Relaxed structures: I41/amd Zr9S2(101) on P-3m1 CaMg2Sb2(0001)

2 cells of Zr9S2(101) on 12 of CaMg2Sb2(0001), with [11-1] along [5-4-10]; the film is strained by +4.6% and +2.0% in the plane and −2.6% along its normal. The learned potential PET-MAD placed the film on the substrate, for up to three pairs of terminations. DFT then relaxed up to 6 Å on each side of the interface, with the rest of the substrate held and the rest of the film rigid, and the same atoms of each slab alone.

The strained slab of I41/amd Zr9S2(101) alone (32 S and 144 Zr atoms), relaxed in r2SCAN+rVV10:
176
Lattice="-2.3259 12.0857 0 -18.6072 0 0 0 0 30.24" pbc="T T F"
S -11.239 3.291 7.137
Zr -10.393 5.712 7.137
S -7.842 5.79 7.128
S -3.099 9.334 7.136
Zr -20.86 11.755 7.137
S -18.308 11.833 7.128
Zr -8.61 3.249 7.27
Zr -19.077 9.293 7.269
Zr -8.275 0.039 7.589
Zr -5.706 1.916 7.585
Zr -18.741 6.083 7.588
Zr -16.172 7.959 7.585
Zr -16.593 2.19 8.022
Zr -13.363 4.604 8
Zr -8.452 8.232 8.022
Zr -5.223 10.645 8
Zr -5.854 4.733 8.544
Zr -16.32 10.777 8.544
Zr -10.896 1.055 8.556
Zr -2.756 7.098 8.556
S -18.461 3.757 8.838
Zr -2.785 3.907 8.817
S -10.32 9.799 8.838
Zr -13.253 9.949 8.817
S -3.709 0.823 8.867
S -14.175 6.867 8.867
Zr -0.976 1.129 9.377
Zr -11.442 7.171 9.377
Zr -16.354 5.376 9.521
Zr -8.214 11.418 9.522
Zr -10.928 3.969 9.744
Zr -8.582 5.703 9.735
Zr -2.787 10.012 9.744
Zr -19.049 11.746 9.735
Zr -7.799 2.108 9.798
Zr -18.266 8.151 9.797
Zr -14.345 2.559 10.089
Zr -6.204 8.601 10.089
Zr -4.787 2.337 10.669
Zr -19.411 5.334 10.687
Zr -15.254 8.38 10.669
Zr -11.271 11.376 10.687
S -10.274 1.563 11.011
Zr -17.313 2.726 11.031
S -6.532 4.338 11.007
Zr -13.598 5.448 11.036
S -2.134 7.606 11.011
Zr -9.172 8.769 11.031
S -16.999 10.382 11.007
Zr -5.458 11.49 11.037
Zr -4.031 5.552 11.253
Zr -14.498 11.595 11.253
Zr -2.257 3.035 12.094
Zr -12.724 9.078 12.094
Zr -10.53 5.926 12.223
Zr -2.39 11.97 12.223
Zr -15.203 0.537 12.256
Zr -12.193 2.754 12.277
Zr -8.741 3.426 12.326
Zr -7.063 6.58 12.256
Zr -4.052 8.797 12.277
Zr -19.207 9.469 12.326
Zr -6.526 0.265 12.375
Zr -16.992 6.308 12.375
Zr -15.214 3.794 13.115
Zr -7.074 9.837 13.115
Zr -10.02 0.591 13.488
S -17.119 1.726 13.526
Zr -5.724 3.848 13.498
S -12.7 4.989 13.53
Zr -1.88 6.633 13.488
S -8.979 7.768 13.526
Zr -16.19 9.89 13.498
S -4.559 11.032 13.53
Zr -3.901 0.965 13.76
Zr -18.449 3.975 13.776
Zr -14.368 7.008 13.76
Zr -10.309 10.018 13.776
Zr -13.058 0.724 14.407
Zr -4.918 6.766 14.407
Zr -0.93 1.136 14.81
Zr -10.648 3.617 14.832
Zr -8.336 5.348 14.825
Zr -11.397 7.179 14.81
Zr -2.507 9.66 14.832
Zr -18.803 11.39 14.825
Zr -2.912 3.968 15.009
Zr -13.378 10.011 15.009
Zr -7.806 2.084 15.286
Zr -18.272 8.127 15.286
S -5.09 2.31 15.626
S -19.3 5.556 15.645
Zr -16.474 5.58 15.644
S -15.557 8.352 15.626
S -11.159 11.598 15.645
Zr -8.333 11.623 15.644
Zr -16.227 2.289 15.927
Zr -13.513 4.324 15.928
Zr -8.086 8.332 15.927
Zr -5.372 10.367 15.928
Zr -10.856 0.906 16.5
Zr -5.758 4.686 16.517
Zr -2.715 6.949 16.5
Zr -16.225 10.729 16.517
Zr -3.099 1.271 17.087
Zr -18.994 3.311 17.092
Zr -13.565 7.314 17.087
Zr -10.854 9.354 17.092
S -15.924 0.039 17.374
Zr -0.141 0.018 17.374
S -11.518 3.287 17.386
Zr -10.607 6.061 17.374
S -7.784 6.082 17.374
S -3.378 9.329 17.386
Zr -8.807 3.512 17.733
Zr -19.274 9.555 17.733
Zr -13.709 1.632 18.008
Zr -5.568 7.675 18.008
Zr -8.274 0.25 18.195
Zr -5.962 1.979 18.186
Zr -15.683 4.462 18.213
Zr -18.741 6.293 18.195
Zr -16.429 8.022 18.186
Zr -7.542 10.504 18.213
Zr -3.628 4.973 18.699
Zr -14.094 11.016 18.699
Zr -16.798 1.668 19.239
Zr -12.727 4.669 19.24
Zr -8.657 7.711 19.239
Zr -4.587 10.711 19.24
S -3.922 0.646 19.482
S -18.127 3.92 19.482
S -14.389 6.689 19.482
S -9.986 9.963 19.482
Zr -10.925 1.827 19.566
Zr -6.629 5.037 19.584
Zr -2.785 7.87 19.566
Zr -17.095 11.08 19.584
Zr -1.428 1.869 19.921
Zr -11.895 7.912 19.921
Zr -9.991 5.19 20.45
Zr -20.457 11.233 20.45
Zr -7.896 2.21 20.641
Zr -18.362 8.252 20.641
Zr -14.361 2.624 20.844
Zr -4.489 2.847 20.818
Zr -1.395 5.159 20.843
Zr -16.642 5.862 20.804
Zr -6.22 8.666 20.844
Zr -14.956 8.89 20.818
Zr -11.861 11.201 20.843
Zr -8.502 11.905 20.804
Zr -12.559 0.038 21.54
Zr -4.419 6.081 21.54
Zr -3.25 0.118 21.977
Zr -17.81 3.132 21.975
Zr -13.716 6.161 21.977
Zr -9.669 9.175 21.975
Zr -15.88 0.433 22.115
S -10.186 1.376 22.102
Zr -11.869 3.411 22.101
S -6.369 4.197 22.119
Zr -7.739 6.476 22.115
S -2.045 7.419 22.102
Zr -3.729 9.454 22.101
S -16.836 10.24 22.119
Zr -0.406 0.499 22.805
Zr -2.144 2.872 22.756
Zr -10.873 6.542 22.805
Zr -12.611 8.915 22.756
Zr -8.882 3.644 22.857
Zr -19.348 9.687 22.857
Zr -8.094 0.181 23.166
Zr -5.906 1.791 23.151
Zr -18.561 6.224 23.166
Zr -16.372 7.833 23.151

The interface (36 Ca, 72 Mg, 32 S, 72 Sb and 144 Zr atoms), relaxed in r2SCAN+rVV10:
356
Lattice="-2.3259 12.0857 0 -18.6072 0 0 0 0 51.2" pbc="T T F"
Mg -16.284 1.347 6.586
Mg -11.632 1.347 6.586
Mg -6.981 1.347 6.586
Mg -2.329 1.347 6.586
Mg -18.61 5.376 6.586
Mg -13.958 5.376 6.586
Mg -9.306 5.376 6.586
Mg -4.655 5.376 6.586
Mg -16.284 9.404 6.586
Mg -11.632 9.404 6.586
Mg -6.981 9.404 6.586
Mg -2.329 9.404 6.586
Sb -18.608 2.689 7.18
Sb -13.957 2.689 7.18
Sb -9.305 2.689 7.18
Sb -4.653 2.689 7.18
Sb -16.283 6.717 7.18
Sb -11.631 6.717 7.18
Sb -6.979 6.717 7.18
Sb -2.327 6.717 7.18
Sb -18.608 10.746 7.18
Sb -13.957 10.746 7.18
Sb -9.305 10.746 7.18
Sb -4.653 10.746 7.18
Ca -18.604 0.002 9.137
Ca -13.952 0.002 9.137
Ca -9.3 0.002 9.137
Ca -4.648 0.002 9.137
Ca -16.278 4.031 9.137
Ca -11.626 4.031 9.137
Ca -6.974 4.031 9.137
Ca -2.322 4.031 9.137
Ca -18.604 8.059 9.137
Ca -13.952 8.059 9.137
Ca -9.3 8.059 9.137
Ca -4.648 8.059 9.137
Sb -16.281 1.343 10.963
Sb -11.63 1.343 10.963
Sb -6.978 1.343 10.963
Sb -2.326 1.343 10.963
Sb -18.607 5.371 10.963
Sb -13.955 5.371 10.963
Sb -9.304 5.371 10.963
Sb -4.652 5.371 10.963
Sb -16.281 9.4 10.963
Sb -11.63 9.4 10.963
Sb -6.978 9.4 10.963
Sb -2.326 9.4 10.963
Mg -18.607 2.686 11.891
Mg -13.955 2.686 11.891
Mg -9.304 2.686 11.891
Mg -4.652 2.686 11.891
Mg -16.281 6.714 11.891
Mg -11.63 6.714 11.891
Mg -6.978 6.714 11.891
Mg -2.326 6.714 11.891
Mg -18.607 10.743 11.891
Mg -13.955 10.743 11.891
Mg -9.304 10.743 11.891
Mg -4.652 10.743 11.891
Mg -16.281 1.343 13.869
Mg -11.63 1.343 13.869
Mg -6.978 1.343 13.869
Mg -2.326 1.343 13.869
Mg -18.607 5.371 13.869
Mg -13.955 5.371 13.869
Mg -9.304 5.371 13.869
Mg -4.652 5.371 13.869
Mg -16.281 9.4 13.869
Mg -11.63 9.4 13.869
Mg -6.978 9.4 13.869
Mg -2.326 9.4 13.869
Sb -18.607 2.686 14.796
Sb -13.955 2.686 14.796
Sb -9.304 2.686 14.796
Sb -4.652 2.686 14.796
Sb -16.281 6.714 14.796
Sb -11.63 6.714 14.796
Sb -6.978 6.714 14.796
Sb -2.326 6.714 14.796
Sb -18.607 10.743 14.796
Sb -13.955 10.743 14.796
Sb -9.304 10.743 14.796
Sb -4.652 10.743 14.796
Ca -13.955 0 16.649
Ca -9.304 0 16.649
Ca -4.652 0 16.649
Ca 0 0 16.649
Ca -16.281 4.029 16.649
Ca -11.63 4.029 16.649
Ca -6.978 4.029 16.649
Ca -2.326 4.029 16.649
Ca -18.607 8.057 16.649
Ca -13.955 8.057 16.649
Ca -9.304 8.057 16.649
Ca -4.652 8.057 16.649
Sb -16.281 1.343 18.501
Sb -11.63 1.343 18.501
Sb -6.978 1.343 18.501
Sb -2.326 1.343 18.501
Sb -18.607 5.371 18.501
Sb -13.955 5.371 18.501
Sb -9.304 5.371 18.501
Sb -4.652 5.371 18.501
Sb -16.281 9.4 18.501
Sb -11.63 9.4 18.501
Sb -6.978 9.4 18.501
Sb -2.326 9.4 18.501
Mg -18.607 2.686 19.429
Mg -13.955 2.686 19.429
Mg -9.304 2.686 19.429
Mg -4.652 2.686 19.429
Mg -16.281 6.714 19.429
Mg -11.63 6.714 19.429
Mg -6.978 6.714 19.429
Mg -2.326 6.714 19.429
Mg -18.607 10.743 19.429
Mg -13.955 10.743 19.429
Mg -9.304 10.743 19.429
Mg -4.652 10.743 19.429
Mg -16.281 1.343 21.407
Mg -11.63 1.343 21.407
Mg -6.978 1.343 21.407
Mg -2.326 1.343 21.407
Mg -18.607 5.371 21.407
Mg -13.955 5.371 21.407
Mg -9.304 5.371 21.407
Mg -4.652 5.371 21.407
Mg -16.281 9.4 21.407
Mg -11.63 9.4 21.407
Mg -6.978 9.4 21.407
Mg -2.326 9.4 21.407
Sb -13.974 2.709 22.329
Sb -4.633 2.675 22.29
Sb -16.256 6.678 22.34
Sb -2.311 6.714 22.329
Sb -9.324 10.737 22.294
Sb -4.677 10.741 22.282
Sb -18.643 10.754 22.305
Sb -18.563 2.682 22.378
Sb -9.297 2.701 22.372
Sb -11.626 6.726 22.376
Sb -6.988 6.737 22.374
Sb -13.971 10.721 22.377
Ca -18.546 8.06 23.937
Ca -2.294 3.923 24.075
Ca -4.635 8.162 24.117
Ca -7.066 12.026 24.127
Ca -2.437 12.007 24.094
Ca -14.149 0.041 24.154
Ca -11.708 4.115 24.201
Ca -6.803 4.062 24.164
Ca -9.364 8.174 24.173
Ca -11.59 11.976 24.188
Ca -13.958 7.965 24.332
Ca -16.134 4.062 24.406
Sb -11.865 1.422 25.681
Sb -4.23 5.495 25.839
Sb -6.843 1.47 25.902
Sb -16.576 9.229 25.874
Sb -2.454 0.939 25.977
Sb -7.588 9.616 26.204
Sb -2.74 9.581 26.177
Mg -1.876 6.948 26.314
Sb -16.185 1.524 26.417
Mg -18.848 2.447 26.374
Mg -9.415 2.32 26.481
Sb -18.337 5.221 26.502
Sb -11.67 9.375 26.451
Mg -14.298 10.716 26.46
Sb -13.445 5.645 26.57
Sb -8.527 4.988 26.663
Mg -6.538 7.104 26.716
Mg -18.849 10.824 26.703
Mg -4.407 2.808 26.921
Mg -10.442 6.731 27.308
Mg -13.914 3.035 27.535
Mg -15.909 6.813 27.485
Mg -5.337 0.041 27.803
Mg -5.244 9.969 27.828
Zr -2.268 4.631 28.45
Zr -3.972 7.123 28.528
Zr -11.966 1.017 28.603
Zr -7.22 2.918 28.621
S -9.376 1.293 28.8
S -19.843 7.561 28.767
Zr -17.604 9.173 28.84
S -15.46 10.806 28.815
Zr -1.967 1.452 28.901
S -5.14 4.667 28.942
Zr -9.626 9.466 28.858
Zr -12.58 10.79 28.909
Zr -17.786 3.309 28.973
Zr -12.568 7.522 28.988
Zr -15.339 0.238 29.245
Zr -10.166 3.939 29.307
Zr -1.972 10.042 29.276
Zr -7.231 6.107 29.416
Zr -17.955 6.171 29.934
Zr -7.456 0.126 30.136
Zr -4.529 2.399 30.085
Zr -14.946 8.534 30.137
Zr -14.932 5.349 30.167
S -12.125 5.254 30.345
S -15.87 2.421 30.428
S -7.771 8.429 30.379
S -3.874 11.387 30.354
Zr -6.772 11.292 30.515
Zr -13.175 2.71 30.799
Zr -5.032 8.704 30.822
Zr -9.991 6.891 30.941
Zr -18.077 0.895 31.043
Zr -1.4 3.65 31.169
Zr -2.119 7.301 31.161
Zr -10.267 1.283 31.253
Zr -4.551 5.492 31.27
Zr -11.833 9.608 31.271
Zr -15.043 11.526 31.265
Zr -7.916 3.968 31.515
Zr -18.371 10.117 31.596
Zr -2.493 0.84 32.222
Zr -17.011 3.868 32.171
Zr -13.005 6.803 32.203
Zr -8.89 9.829 32.232
S -18.746 5.868 32.437
Zr -15.308 0.934 32.521
S -3.84 3.1 32.497
Zr -10.855 4.252 32.498
Zr -7.211 6.936 32.518
S -14.307 9.117 32.54
Zr -2.735 10.296 32.494
S -10.593 11.874 32.534
Zr -5.738 0.983 32.8
Zr -16.232 7.043 32.754
Zr -14.453 4.544 33.639
Zr -6.312 10.587 33.639
Zr -12.242 1.398 33.696
Zr -8.789 2.06 33.743
Zr -4.101 7.44 33.696
Zr -19.255 8.103 33.743
Zr -5.778 4.277 33.765
Zr -2.326 4.949 33.813
Zr -16.245 10.32 33.765
Zr -12.793 10.992 33.813
Zr -18.718 1.788 33.863
Zr -10.578 7.831 33.863
Zr -8.8 5.317 34.603
Zr -19.267 11.36 34.603
S -14.426 0.47 35.017
Zr -3.606 2.114 34.976
S -10.705 3.249 35.014
Zr -17.916 5.371 34.985
S -6.285 6.512 35.017
Zr -14.072 8.157 34.976
S -2.564 9.292 35.014
Zr -9.776 11.413 34.985
Zr -16.094 2.488 35.247
Zr -7.953 8.531 35.247
Zr -12.035 5.498 35.264
Zr -3.894 11.541 35.264
Zr -6.644 2.247 35.894
Zr -17.11 8.29 35.894
Zr -10.062 0.828 36.313
Zr -13.123 2.659 36.298
Zr -4.233 5.14 36.319
Zr -1.922 6.871 36.313
Zr -4.982 8.702 36.298
Zr -14.7 11.183 36.319
Zr -15.104 5.491 36.496
Zr -6.963 11.534 36.496
Zr -1.391 3.607 36.774
Zr -11.858 9.65 36.774
S -2.419 1.036 37.133
Zr -18.2 1.06 37.132
S -17.283 3.833 37.114
S -12.886 7.079 37.133
Zr -10.059 7.103 37.132
S -9.142 9.876 37.114
Zr -9.812 3.812 37.415
Zr -7.098 5.847 37.415
Zr -20.279 9.855 37.415
Zr -17.565 11.89 37.415
Zr -7.484 0.167 38.005
Zr -4.441 2.429 37.988
Zr -17.951 6.21 38.005
Zr -14.908 8.472 37.988
Zr -15.291 2.794 38.575
Zr -12.58 4.834 38.58
Zr -7.151 8.837 38.575
Zr -4.439 10.877 38.58
Zr -12.333 1.542 38.862
S -9.51 1.562 38.862
S -5.104 4.81 38.873
S -19.977 7.605 38.862
Zr -4.192 7.585 38.862
S -15.57 10.853 38.873
Zr -2.393 5.035 39.221
Zr -12.859 11.078 39.221
Zr -7.294 3.155 39.495
Zr -17.761 9.198 39.495
Zr -1.913 1.818 39.674
Zr -18.169 3.557 39.665
Zr -9.275 5.986 39.714
Zr -12.379 7.86 39.674
Zr -10.029 9.6 39.665
Zr -19.741 12.029 39.714
Zr -5.354 0.447 40.194
Zr -15.821 6.49 40.194
Zr -14.402 0.182 40.75
Zr -10.421 3.152 40.737
Zr -6.261 6.225 40.75
Zr -2.28 9.195 40.737
S -16.159 2.166 40.941
S -11.705 5.476 40.938
S -8.018 8.209 40.941
S -3.564 11.519 40.938
Zr -8.332 0.522 41.04
Zr -4.52 3.335 41.034
Zr -18.798 6.565 41.04
Zr -14.987 9.377 41.034
Zr -13.691 3.482 41.274
Zr -5.55 9.525 41.274
Zr -1.499 3.751 42.144
Zr -11.966 9.794 42.144
Zr -18.385 1.351 42.29
Zr -16.637 4.365 42.338
Zr -10.244 7.394 42.29
Zr -8.496 10.408 42.338
Zr -3.135 0.579 42.366
Zr -7.961 4.149 42.354
Zr -13.602 6.622 42.366
Zr -18.428 10.191 42.354
Zr -12.223 1.407 42.813
Zr -4.082 7.449 42.813
Zr -6.189 1.596 43.014
Zr -16.656 7.639 43.014
Zr -15.411 1.58 43.386
Zr -11.347 4.582 43.37
Zr -7.271 7.623 43.386
Zr -3.206 10.625 43.37
S -3.744 2.903 43.544
S -18.622 5.678 43.535
S -14.211 8.946 43.544
S -10.481 11.721 43.535
Zr -9.405 1.945 43.622
Zr -5.47 4.859 43.598
Zr -19.872 7.988 43.622
Zr -15.937 10.902 43.598
Zr -14.049 3.997 44.192
Zr -5.909 10.04 44.192
Zr -2.354 4.955 44.547
Zr -12.82 10.998 44.547
Zr -1.699 1.695 44.646
Zr -18.091 3.338 44.632
Zr -12.166 7.738 44.646
Zr -9.95 9.381 44.632

The strained slab of I41/amd Zr9S2(101) alone (32 S and 144 Zr atoms), relaxed in r2SCAN+rVV10:
176
Lattice="-2.3259 12.0857 0 -18.6072 0 0 0 0 30.24" pbc="T T F"
Zr -11.968 1.022 7.112
Zr -3.827 7.065 7.111
S -9.291 1.512 7.156
S -5.087 4.628 7.156
Zr -2.189 4.75 7.236
S -19.758 7.554 7.156
S -15.554 10.671 7.156
Zr -12.656 10.792 7.236
Zr -17.905 3.374 7.537
Zr -9.765 9.417 7.537
Zr -1.77 1.548 7.552
Zr -12.236 7.591 7.552
Zr -15.194 0.169 7.954
Zr -10.192 3.873 7.962
Zr -7.054 6.212 7.954
Zr -2.052 9.915 7.962
Zr -7.123 2.951 8.244
Zr -17.59 8.995 8.243
Zr -4.242 2.441 8.425
Zr -17.993 6.02 8.421
Zr -14.709 8.484 8.425
Zr -9.853 12.063 8.421
S -15.848 2.454 8.845
Zr -14.913 5.261 8.817
S -12.107 5.274 8.828
S -7.707 8.497 8.845
Zr -6.772 11.304 8.817
S -3.966 11.317 8.828
Zr -13.077 2.565 9.225
Zr -4.937 8.608 9.225
Zr -18.093 0.915 9.526
Zr -9.953 6.958 9.526
Zr -10.206 1.222 9.668
Zr -4.559 5.417 9.675
Zr -2.066 7.264 9.668
Zr -15.025 11.46 9.675
Zr -1.395 3.648 9.756
Zr -11.862 9.691 9.756
Zr -8.158 4.423 10.17
Zr -18.624 10.466 10.17
Zr -2.536 0.82 10.694
Zr -17.005 3.872 10.689
Zr -13.003 6.863 10.694
Zr -8.865 9.915 10.689
Zr -15.274 1.064 11.036
S -3.866 3.102 10.954
Zr -11.021 4.26 11.036
S -18.734 5.878 10.953
Zr -7.134 7.107 11.036
S -14.333 9.144 10.954
Zr -2.88 10.303 11.036
S -10.594 11.921 10.953
Zr -5.771 1.049 11.15
Zr -16.237 7.092 11.15
Zr -14.462 4.571 12.122
Zr -6.321 10.614 12.122
Zr -12.251 1.425 12.179
Zr -8.798 2.087 12.226
Zr -5.787 4.304 12.248
Zr -4.11 7.467 12.179
Zr -19.264 8.13 12.226
Zr -16.253 10.347 12.248
Zr -18.727 1.815 12.346
Zr -2.335 4.976 12.296
Zr -10.586 7.858 12.346
Zr -12.802 11.019 12.296
Zr -8.809 5.344 13.085
Zr -19.275 11.387 13.085
S -14.435 0.497 13.5
Zr -3.615 2.141 13.459
S -10.713 3.276 13.497
Zr -17.925 5.398 13.468
S -6.294 6.54 13.5
Zr -14.081 8.184 13.459
S -2.573 9.319 13.497
Zr -9.784 11.441 13.468
Zr -16.102 2.515 13.73
Zr -12.043 5.525 13.747
Zr -7.962 8.558 13.73
Zr -3.903 11.568 13.747
Zr -6.652 2.274 14.377
Zr -17.119 8.317 14.377
Zr -10.071 0.855 14.795
Zr -13.132 2.686 14.78
Zr -4.242 5.167 14.802
Zr -1.93 6.898 14.795
Zr -4.991 8.729 14.78
Zr -14.709 11.21 14.802
Zr -15.113 5.518 14.979
Zr -6.972 11.561 14.979
Zr -1.4 3.634 15.257
Zr -11.867 9.677 15.257
Zr -18.208 1.087 15.615
S -2.428 1.063 15.615
S -17.292 3.86 15.597
S -12.894 7.106 15.615
Zr -10.068 7.13 15.615
S -9.151 9.903 15.597
Zr -9.821 3.839 15.898
Zr -7.107 5.874 15.898
Zr -20.288 9.882 15.898
Zr -17.574 11.917 15.898
Zr -7.493 0.194 16.488
Zr -4.45 2.456 16.471
Zr -17.96 6.237 16.488
Zr -14.917 8.499 16.471
Zr -15.3 2.821 17.058
Zr -12.589 4.861 17.063
Zr -7.16 8.864 17.058
Zr -4.448 10.904 17.063
Zr -12.342 1.569 17.345
S -9.519 1.589 17.345
S -19.985 7.632 17.345
Zr -4.201 7.612 17.345
S -5.113 4.837 17.356
S -15.579 10.88 17.356
Zr -2.401 5.062 17.704
Zr -12.868 11.105 17.704
Zr -7.303 3.182 17.978
Zr -17.77 9.225 17.978
Zr -18.178 3.584 18.148
Zr -10.038 9.627 18.148
Zr -1.922 1.845 18.156
Zr -9.284 6.013 18.197
Zr -12.388 7.887 18.156
Zr -19.75 12.056 18.197
Zr -5.363 0.474 18.677
Zr -15.829 6.517 18.677
Zr -14.411 0.209 19.233
Zr -10.43 3.18 19.22
Zr -6.27 6.252 19.233
Zr -2.289 9.223 19.22
S -16.168 2.193 19.424
S -11.713 5.503 19.421
S -8.027 8.236 19.424
S -3.573 11.546 19.421
Zr -8.34 0.549 19.523
Zr -4.529 3.362 19.517
Zr -18.807 6.592 19.523
Zr -14.996 9.404 19.517
Zr -13.7 3.509 19.757
Zr -5.559 9.552 19.757
Zr -1.508 3.778 20.627
Zr -11.974 9.821 20.627
Zr -3.144 0.606 20.848
Zr -18.394 1.378 20.773
Zr -7.97 4.176 20.837
Zr -16.646 4.393 20.821
Zr -13.611 6.649 20.848
Zr -10.253 7.421 20.773
Zr -18.437 10.219 20.837
Zr -8.505 10.435 20.821
Zr -12.231 1.434 21.296
Zr -4.091 7.476 21.296
Zr -6.198 1.623 21.496
Zr -16.665 7.666 21.496
Zr -15.42 1.607 21.868
Zr -11.355 4.609 21.853
Zr -7.28 7.65 21.868
Zr -3.215 10.652 21.853
S -3.753 2.93 22.026
S -18.631 5.705 22.017
S -14.22 8.973 22.026
S -10.49 11.748 22.017
Zr -9.414 1.972 22.105
Zr -5.479 4.886 22.081
Zr -19.881 8.015 22.105
Zr -15.946 10.929 22.081
Zr -14.058 4.024 22.675
Zr -5.917 10.067 22.675
Zr -2.362 4.982 23.03
Zr -12.829 11.025 23.03
Zr -1.708 1.722 23.129
Zr -18.1 3.365 23.114
Zr -12.175 7.765 23.129
Zr -9.959 9.408 23.114
